Relaxed surfaces of MnCo3V2 (P-3m1)

Miller indices refer to the conventional cell with roughly a = 4.1 Å, c = 5.0 Å. A slab's termination, or an adsorbate's site, needn't be the most stable one. Unless it was free, the lattice is the bulk crystal's, which may come from another functional.

A (10-12) slab (18 Co, 6 Mn and 12 V atoms, net moment 38.4 μB), relaxed in r2SCAN+rVV10:
36
Lattice="4.0532 0 0 0 8.6008 0 0 0 24.7535" pbc="T T F"
Mn 0 2.898 7.14
V 0 5.697 7.244
V 0 0.046 7.326
Co 2.027 1.372 7.397
Co 2.027 7.144 7.442
Co 2.027 4.43 7.486
V 2.027 2.844 9.247
Co 0 1.487 9.34
Co 0 4.306 9.321
Co 0 7.125 9.301
Mn 2.027 0.01 9.358
V 2.027 5.767 9.366
Co 2.027 4.281 11.327
V 0 8.597 11.335
Co 2.027 1.456 11.356
V 0 2.896 11.391
Mn 0 5.735 11.368
Co 2.027 7.192 11.396
V 2.027 0.019 13.419
Co 0 1.424 13.357
Mn 2.027 2.882 13.385
Co 0 4.336 13.426
V 2.027 5.72 13.363
Co 0 7.16 13.398
Mn 0 0.006 15.395
V 0 2.85 15.388
Co 2.027 4.311 15.433
Co 2.027 7.13 15.414
Co 2.027 1.492 15.452
V 0 5.772 15.507
Co 0 1.473 17.312
Co 0 4.187 17.267
Co 0 7.245 17.357
V 2.027 8.57 17.427
V 2.027 2.919 17.51
Mn 2.027 5.718 17.614

A (0001) slab (9 Co, 3 Mn and 6 V atoms, net moment 20.4 μB), relaxed in r2SCAN+rVV10 with the first 6 atoms held:
18
Lattice="4.0532 0 0 -2.0266 3.5102 0 0 0 28.6061" pbc="T T F"
Co 2.027 1.17 12.249
V 0 2.34 13.012
Co 0 0 13.873
V 2.027 1.17 14.734
Co 0 2.34 15.497
Mn 0 0 16.357
Co 2.027 1.17 7.572
V 0 2.34 8.059
Co 0 0 8.901
V 2.027 1.17 9.741
Co 0 2.34 10.511
Mn 0 0 11.384
Co 2.027 1.17 17.255
V 0 2.34 17.972
Co 0 0 18.819
V 2.027 1.17 19.835
Co 0 2.34 20.246
Mn 0 0 21.389

A (11-20) slab (18 Co, 6 Mn and 12 V atoms, net moment 38.6 μB), relaxed in r2SCAN+rVV10:
36
Lattice="4.9687 0 0 0 7.0204 0 0 0 24.693" pbc="T T F"
Mn 0 0 7.143
V 3.361 2.296 7.263
V 1.608 4.725 7.263
Co 2.484 0 7.425
Co 0.878 2.364 7.389
Co 4.09 4.656 7.389
V 1.609 1.164 9.29
Co 4.11 1.171 9.298
Mn 0 3.51 9.317
Co 2.484 3.51 9.298
Co 0.859 5.849 9.298
V 3.36 5.856 9.29
Mn 0 0 11.335
Co 2.484 0 11.332
Co 0.857 2.34 11.337
V 3.341 2.34 11.333
V 1.628 4.681 11.333
Co 4.112 4.68 11.337
V 1.628 1.171 13.36
Co 4.112 1.17 13.356
Mn 0 3.51 13.358
Co 2.484 3.51 13.361
V 3.341 5.85 13.36
Co 0.857 5.85 13.356
Mn 0 0 15.376
Co 2.484 0 15.395
Co 0.859 2.339 15.395
V 3.36 2.346 15.403
V 1.609 4.674 15.403
Co 4.11 4.681 15.395
Co 4.09 1.146 17.304
Co 2.484 3.51 17.268
Co 0.878 5.874 17.304
V 1.608 1.215 17.43
V 3.361 5.806 17.43
Mn 0 3.51 17.55

A (10-10) slab (9 Co, 3 Mn and 6 V atoms, net moment 17.6 μB), relaxed in r2SCAN+rVV10:
18
Lattice="4.0532 0 0 0 4.9687 0 0 0 23.9205" pbc="T T F"
V 0 3.469 7.333
Co 0 1.07 7.41
Mn 2.027 0.024 8.374
Co 2.027 2.489 8.479
V 0 1.599 9.613
Co 0 4.108 9.621
Co 2.027 0.841 10.787
V 2.027 3.329 10.788
Mn 0 0 11.96
Co 0 2.484 11.96
V 2.027 1.639 13.132
Co 2.027 4.127 13.134
Co 0 0.861 14.299
V 0 3.369 14.307
Co 2.027 2.479 15.442
Mn 2.027 4.944 15.547
Co 0 3.899 16.51
V 0 1.5 16.587

A (10-13) slab (42 Co, 14 Mn and 28 V atoms, net moment 86.5 μB), relaxed in r2SCAN+rVV10:
84
Lattice="4.0532 0 0 0 23.2877 0 0 0 25.045" pbc="T T F"
Mn 0 23.214 7.283
Co 0 13.286 7.72
V 2.027 14.475 7.731
Co 2.027 1.492 7.828
V 0 2.748 7.751
Co 0 15.892 8.144
Co 2.027 4.159 8.179
V 0 5.65 8.3
V 2.027 17.361 8.3
Co 2.027 6.956 8.591
Mn 0 8.506 8.59
Co 0 18.673 8.607
Mn 2.027 20.219 8.625
Co 2.027 9.946 9.208
V 0 11.232 9.178
V 2.027 22.887 9.199
Co 0 21.629 9.27
Co 2.027 12.668 9.431
Co 0 1.07 9.595
V 0 14.14 9.778
V 2.027 2.489 9.864
Co 0 3.833 10.01
Co 2.027 15.512 9.972
Mn 2.027 5.286 10.306
Mn 0 16.959 10.286
Co 0 6.736 10.525
Co 2.027 18.409 10.528
V 2.027 8.095 10.658
V 0 19.749 10.707
Co 0 9.502 10.995
Co 2.027 21.159 11.061
V 2.027 10.954 11.263
Co 0 12.307 11.419
V 0 22.606 11.366
Co 2.027 0.673 11.516
Mn 2.027 13.761 11.731
Mn 0 2.127 11.824
Co 2.027 3.56 12.112
Co 0 15.199 12.052
V 0 4.95 12.25
V 2.027 16.59 12.22
Co 2.027 6.355 12.523
Co 0 17.999 12.523
V 0 7.76 12.795
V 2.027 19.407 12.825
Co 2.027 9.15 12.933
Co 0 20.799 12.993
Mn 0 10.583 13.221
Mn 2.027 22.237 13.314
Co 2.027 12.037 13.529
Co 0 0.402 13.626
V 0 13.391 13.679
V 2.027 1.756 13.782
Co 0 3.208 14.05
Co 2.027 14.838 13.984
V 0 16.248 14.338
V 2.027 4.615 14.387
Co 0 5.974 14.52
Co 2.027 17.589 14.517
Mn 2.027 7.424 14.739
Mn 0 19.038 14.759
Co 0 8.876 15.035
Co 2.027 20.486 15.073
V 2.027 10.221 15.181
V 0 21.857 15.268
Co 0 11.64 15.45
Co 2.027 0.042 15.614
Co 2.027 2.763 15.837
V 2.027 13.11 15.846
Co 0 14.369 15.775
V 0 1.478 15.867
Mn 2.027 15.778 16.42
Co 0 17.325 16.438
Mn 0 4.204 16.455
Co 2.027 5.754 16.454
V 0 7.06 16.745
V 2.027 18.636 16.745
Co 2.027 8.55 16.866
Co 0 20.106 16.901
Co 2.027 11.218 17.217
V 0 9.962 17.294
V 2.027 21.523 17.314
Co 0 22.711 17.325
Mn 0 12.783 17.762
